Relaxed structures from a DFT study of these cases:
- diethylzinc adsorbed on bare TiN(100)
- the reaction ZnEt2 → ZnEt* + Et* (ZnEt2 = diethylzinc) on bare TiN(100)
- the reaction ZnEt2 → C4H9Zn* + H* (by C-H scission, with the H going to the surface's N; ZnEt2 = diethylzinc) on bare TiN(100)
- the reaction ZnEt2 → C4H9Zn* + H* (by C-H scission, on the surface's metal atoms; ZnEt2 = diethylzinc) on bare TiN(100)

They can include metastable forms and reference structures, such as a clean host or a free molecule. Learned potentials proposed many of the starting structures, and made any amorphous part.

A slab (C4H10N52Ti52Zn), relaxed in r2SCAN+rVV10 with the first 52 atoms held:
119
Lattice="10.77 0 0 0 10.77 0 0 0 30" pbc="T T F"
N 0 0 6
Ti 2.071 0.414 6
N 4.142 0.828 6
Ti 6.213 1.243 6
N 8.285 1.657 6
Ti 10.356 2.071 6
N 1.657 2.485 6
Ti 3.728 2.9 6
N 5.799 3.314 6
Ti 7.87 3.728 6
N 9.941 4.142 6
Ti 1.243 4.557 6
N 3.314 4.971 6
Ti 5.385 5.385 6
N 7.456 5.799 6
Ti 9.527 6.213 6
N 0.828 6.628 6
Ti 2.9 7.042 6
N 4.971 7.456 6
Ti 7.042 7.87 6
N 9.113 8.285 6
Ti 0.414 8.699 6
N 2.485 9.113 6
Ti 4.557 9.527 6
N 6.628 9.941 6
Ti 8.699 10.356 6
Ti 0 0 8.112
N 2.071 0.414 8.112
Ti 4.142 0.828 8.112
N 6.213 1.243 8.112
Ti 8.285 1.657 8.112
N 10.356 2.071 8.112
Ti 1.657 2.485 8.112
N 3.728 2.9 8.112
Ti 5.799 3.314 8.112
N 7.87 3.728 8.112
Ti 9.941 4.142 8.112
N 1.243 4.557 8.112
Ti 3.314 4.971 8.112
N 5.385 5.385 8.112
Ti 7.456 5.799 8.112
N 9.527 6.213 8.112
Ti 0.828 6.628 8.112
N 2.9 7.042 8.112
Ti 4.971 7.456 8.112
N 7.042 7.87 8.112
Ti 9.113 8.285 8.112
N 0.414 8.699 8.112
Ti 2.485 9.113 8.112
N 4.557 9.527 8.112
Ti 6.628 9.941 8.112
N 8.699 10.356 8.112
Ti 2.058 0.41 10.235
N 4.14 0.827 10.238
Ti 6.212 1.241 10.218
N 8.282 1.657 10.24
N 1.659 2.485 10.238
Ti 3.73 2.901 10.218
N 5.802 3.315 10.239
Ti 7.885 3.732 10.237
Ti 1.228 4.553 10.233
N 3.311 4.972 10.24
Ti 5.388 5.387 10.222
N 7.458 5.8 10.241
Ti 9.53 6.202 10.234
N 0.828 6.63 10.243
Ti 2.899 7.043 10.225
N 4.971 7.456 10.239
Ti 7.043 7.869 10.225
N 9.114 8.283 10.243
Ti 0.411 8.71 10.235
N 2.483 9.112 10.241
Ti 4.553 9.525 10.222
N 6.629 9.94 10.24
Ti 8.712 10.36 10.233
N 10.769 0.003 10.254
Ti 10.355 2.072 10.253
N 9.942 4.14 10.254
Ti 4.151 0.822 12.233
Ti 8.226 1.647 12.231
Ti 1.715 2.496 12.227
Ti 5.789 3.321 12.234
Ti 3.316 4.979 12.234
Ti 7.45 5.798 12.237
Ti 0.832 6.631 12.238
Ti 4.97 7.457 12.235
Ti 9.108 8.282 12.237
Ti 2.49 9.114 12.238
Ti 6.625 9.932 12.234
Ti 9.942 4.16 12.31
Ti 0.002 10.751 12.307
N 2.083 0.416 12.377
N 6.209 1.24 12.389
N 10.356 2.071 12.353
N 3.732 2.902 12.391
N 7.856 3.726 12.383
N 1.256 4.561 12.378
N 5.385 5.387 12.389
N 9.525 6.219 12.387
N 2.902 7.042 12.389
N 7.038 7.87 12.389
N 0.417 8.694 12.388
N 4.556 9.525 12.39
N 8.684 10.351 12.383
Zn 10.373 2.081 14.424
H 9.668 4.732 14.447
H 10.745 10.141 14.46
C 0.028 0.257 15.117
C 10.046 3.93 15.107
H 2.205 0.413 15.162
H 1.343 4.627 15.19
H 9.981 0.06 15.823
C 1.375 0.22 15.849
H 9.204 3.794 15.797
C 0.492 4.481 15.862
H 0.286 5.444 16.341
H 1.565 10.021 16.325
H 1.425 0.98 16.632
H 0.819 3.794 16.646
